Relaxed surfaces of Sm2SiSeO8 (P-1)

Miller indices refer to the conventional cell with roughly a = 6.8 Å, b = 7.0 Å, c = 6.6 Å, alpha = 90.0°, beta = 104.7°, gamma = 90.0°. A slab's termination, or an adsorbate's site, needn't be the most stable one. Unless it was free, the lattice is the bulk crystal's, which may come from another functional.

A (1-10) slab (48 O, 6 Se, 6 Si and 12 Sm atoms), relaxed in r2SCAN+rVV10:
72
Lattice="6.5033 0 0 1.5529 9.7959 0 0 0 30.4143" pbc="T T F"
O 6.441 7.89 8.001
O 3.999 6.392 8.433
Si 5.17 7.457 8.88
Sm 2.001 7.608 8.889
O 6.239 3.739 9.286
O 4.19 8.698 9.402
O 0.118 0.216 9.473
O 2.001 5.292 9.521
O 4.326 1.741 9.913
O 5.89 6.576 10.106
Se 1.023 4.146 10.191
Sm 4.292 4.769 10.304
O 2.127 2.945 10.371
Se 5.501 0.799 10.538
Sm 2.277 0.542 10.959
O 1.872 7.727 11.114
O 6.157 9.46 11.349
O 6.527 1.517 11.623
O 6.976 4.65 11.677
O 4.013 6.281 11.949
Sm 6.308 7.176 12.205
O 4.443 3.498 12.312
Si 2.898 7.383 12.35
O 3.725 8.76 12.699
O 2.482 1.679 13.029
Si 3.423 2.953 13.459
Sm 6.582 3.054 13.537
O 1.812 6.905 13.461
O 2.346 4.027 14.053
O 6.157 5.444 14.087
O 6.267 8.879 14.072
O 0.333 0.785 14.3
O 4.486 2.379 14.577
O 4.193 7.089 14.766
Sm 4.133 9.757 14.905
Se 7.436 9.491 15.055
Se 5.286 6.037 15.359
Sm 2.087 5.771 15.51
O 2.026 8.438 15.648
O 6.683 3.352 15.837
O 4.334 4.947 16.114
O 5.013 0.288 16.328
O 6.455 6.649 16.342
O 2.32 1.705 16.361
Sm 4.587 2.678 16.877
Si 1.243 2.779 16.955
O 4.408 8.623 16.954
O 2.184 4.053 17.385
O 2.495 6.768 17.715
O 6.727 2.234 18.102
Si 3.321 8.145 18.064
Sm 6.414 8.352 18.209
O 2.206 9.246 18.465
O 4.194 1.082 18.737
O 4.643 4.215 18.791
O 6.565 6.068 19.065
O 4.347 7.801 19.301
Sm 2.389 5.19 19.455
Se 5.668 4.933 19.876
O 2.539 2.786 20.043
Sm 0.375 0.963 20.11
Se 3.643 1.586 20.223
O 6.833 8.952 20.309
O 6.844 3.991 20.501
O 2.665 0.44 20.893
O 4.548 5.516 20.941
O 2.029 6.83 21.012
O 4.93 1.993 21.129
Sm 4.218 7.92 21.525
Si 7.552 8.071 21.535
O 2.22 9.136 21.981
O 6.282 7.637 22.413

A (010) slab (32 O, 4 Se, 4 Si and 8 Sm atoms), relaxed in r2SCAN+rVV10 with the first 22 atoms held:
48
Lattice="6.5033 0 0 -1.6476 6.5618 0 0 0 29.3993" pbc="T T F"
O 4.674 3.559 12.032
Sm 0.277 2.293 12.215
O -1.286 6.26 12.292
Si 3.613 2.347 12.405
O 4.684 1.168 12.754
O 0.546 4.44 13.298
Sm 2.789 5.459 13.506
O 2.702 2.937 13.632
Se -0.408 5.734 13.584
O 2.328 0.327 13.944
O 0.206 2.114 14.686
O 4.933 5.454 14.713
O 4.459 0.679 15.456
Se 5.548 1.834 15.816
O 2.437 4.63 15.767
Sm 2.35 2.109 15.893
O 4.594 3.128 16.102
O 0.456 6.399 16.645
Si 1.527 5.221 16.995
O -0.078 1.307 17.107
Sm 4.863 5.275 17.184
O 0.465 4.009 17.367
O 0.597 1.856 7.716
O 4.737 0.409 8.164
Se 5.81 1.538 8.669
O 4.802 2.834 8.896
Sm 2.595 1.669 9.064
O 2.626 4.056 9.093
O 0.56 5.99 9.389
Si 1.524 4.826 10.023
O -0.053 0.969 10.098
Sm 4.721 4.896 10.186
O 0.367 3.767 10.515
O 2.513 5.35 11.232
O 2.537 1.929 11.253
O 2.602 5.638 18.146
O 2.626 2.218 18.167
O 4.772 3.8 18.884
Sm 0.419 2.672 19.213
O 0.337 0.037 19.301
Si 3.616 2.742 19.376
O 4.58 1.577 20.01
O 2.513 3.511 20.306
Sm 2.544 5.899 20.335
O 0.338 4.733 20.503
Se -0.67 6.03 20.73
O 2.05 0.597 21.235
O 4.543 5.712 21.683

A (100) slab (32 O, 4 Se, 4 Si and 8 Sm atoms), relaxed in r2SCAN+rVV10 with the first 18 atoms held:
48
Lattice="6.5033 0 0 -0.0946 6.9644 0 0 0 28.2903" pbc="T T F"
Sm 4.673 0.771 12.238
Si 1.338 0.963 12.193
O 4.744 3.231 12.535
O 2.326 6.738 12.487
Sm 2.6 4.436 12.599
Se 5.906 4.345 12.869
O 0.267 1.255 13.387
O 5.028 5.609 13.458
O 0.491 3.93 14.006
O 2.622 2.403 14.284
O 4.588 0.723 14.833
O 2.847 5.077 14.904
Se 3.711 1.988 15.421
Sm 0.514 1.897 15.692
O 4.873 3.102 15.755
O 0.693 6.559 15.803
Si 1.776 5.37 16.098
Sm 4.943 5.562 16.053
O 4.08 2.481 7.67
O 6.393 1.013 8.249
O 4.571 5.552 8.41
Se 5.312 2.189 8.689
O 6.431 3.395 8.993
O 2.305 6.869 9.208
Sm 2.083 2.156 9.349
Si 3.412 5.689 9.507
Sm 0.01 5.823 9.47
O 2.43 4.406 9.854
O 4.471 1.869 10.09
O 4.342 5.885 10.889
O 0.295 0.626 10.97
O 0.361 4.658 11.579
O 2.25 2.226 11.663
O 0.863 4.107 16.628
O 2.753 1.675 16.711
O 2.819 5.706 17.32
O 5.275 0.448 17.402
O 5.146 4.464 18.2
O 0.683 1.927 18.436
Sm 3.103 0.51 18.82
Si 6.205 0.644 18.784
Sm 1.03 4.177 18.941
O 0.714 6.428 19.083
O 3.186 2.938 19.297
Se 4.305 4.144 19.602
O 5.046 0.781 19.88
O 3.224 5.32 20.042
O 5.536 3.852 20.62

A (1-20) slab (64 O, 8 Se, 8 Si and 16 Sm atoms), relaxed in r2SCAN+rVV10 with the first 42 atoms held:
96
Lattice="6.5033 0 0 -3.3027 15.1503 0 0 0 29.4699" pbc="T T F"
Sm 4.247 3.72 12.045
Se 1.05 3.441 12.102
O 2.139 2.249 12.313
O 0.017 0.321 12.474
O -0.371 6.085 12.482
O 3.988 7.842 12.476
O 3.467 10.765 12.701
O -1.055 12.739 12.669
O 1.286 9.247 12.966
O 0.173 3.566 13.491
O 2.513 0.074 13.788
O 4.494 2.048 13.756
O 3.974 4.971 13.981
O 1.829 6.728 13.975
O 1.441 12.492 13.983
O -0.68 10.564 14.144
Sm 3.714 9.093 14.412
Se 0.408 9.372 14.355
Si 3.423 1.162 14.608
Sm -0.277 5.687 14.719
O -0.546 8.091 14.695
Sm 0.088 1.296 14.751
O -2.946 14.043 14.775
Si 2.891 5.822 14.862
Se 2.603 12.762 15.115
Sm -0.703 13.041 15.058
O 3.692 11.57 15.326
O 4.485 0.256 15.495
O 2.34 2.013 15.489
O 1.57 9.642 15.486
O 1.82 4.936 15.714
O 3.801 6.91 15.682
O -0.362 3.418 15.979
O 1.725 12.887 16.504
O 4.066 9.395 16.801
O -0.456 11.369 16.769
O 0.181 0.899 16.988
O -0.206 6.663 16.996
O -0.977 14.292 16.994
O 4.175 4.735 17.157
Sm 2.067 3.263 17.425
Se 5.264 3.543 17.368
O 1.493 13.442 7.81
O 1.322 9.131 7.878
O -0.935 11.836 7.963
Si 0.247 12.8 8.603
O 3.668 10.225 8.684
Sm 3.49 12.78 8.679
Se 2.539 9.036 8.971
O 3.246 7.596 9.112
Sm -0.51 9.767 9.236
O 1.09 11.683 9.525
O -0.725 13.832 9.464
O 3.217 15.029 9.969
O 1.818 9.313 10.467
O -0.485 7.774 10.568
O 3.589 12.404 10.862
O 4.29 1.232 10.978
O -0.091 3.155 10.965
O 4.035 5.784 10.989
Se 5.459 0.097 11.209
O -0.783 10.673 11.213
Sm -1.099 14.761 11.505
Si -1.463 6.924 11.567
O 1.237 13.922 11.568
O 2.016 4.694 11.689
Sm 1.836 7.072 11.695
Sm 1.459 11.476 11.713
Si -1.923 11.591 11.888
Si -1.569 10.543 17.582
O 4.298 2.29 17.781
Sm 1.552 10.658 17.757
Sm 1.175 15.062 17.775
Si 1.274 0.06 17.903
O 1.774 8.212 17.902
Sm 4.11 7.373 17.965
Se 0.855 6.887 18.26
O 3.794 11.461 18.257
O 2.279 1.199 18.481
O -0.098 3.829 18.505
O 2.024 5.752 18.492
O -0.578 9.73 18.608
O -3.007 14.36 18.902
O 1.193 12.821 19.003
O -0.206 7.105 19.501
O 1.922 10.451 19.945
O 3.736 8.302 20.006
Sm 3.522 12.367 20.234
O -0.235 14.538 20.358
Se 0.472 13.098 20.499
Sm -0.479 9.354 20.79
O -0.657 11.909 20.786
Si 2.765 9.334 20.867
O 3.946 10.298 21.507
O 1.69 13.003 21.592
O 1.518 8.692 21.66
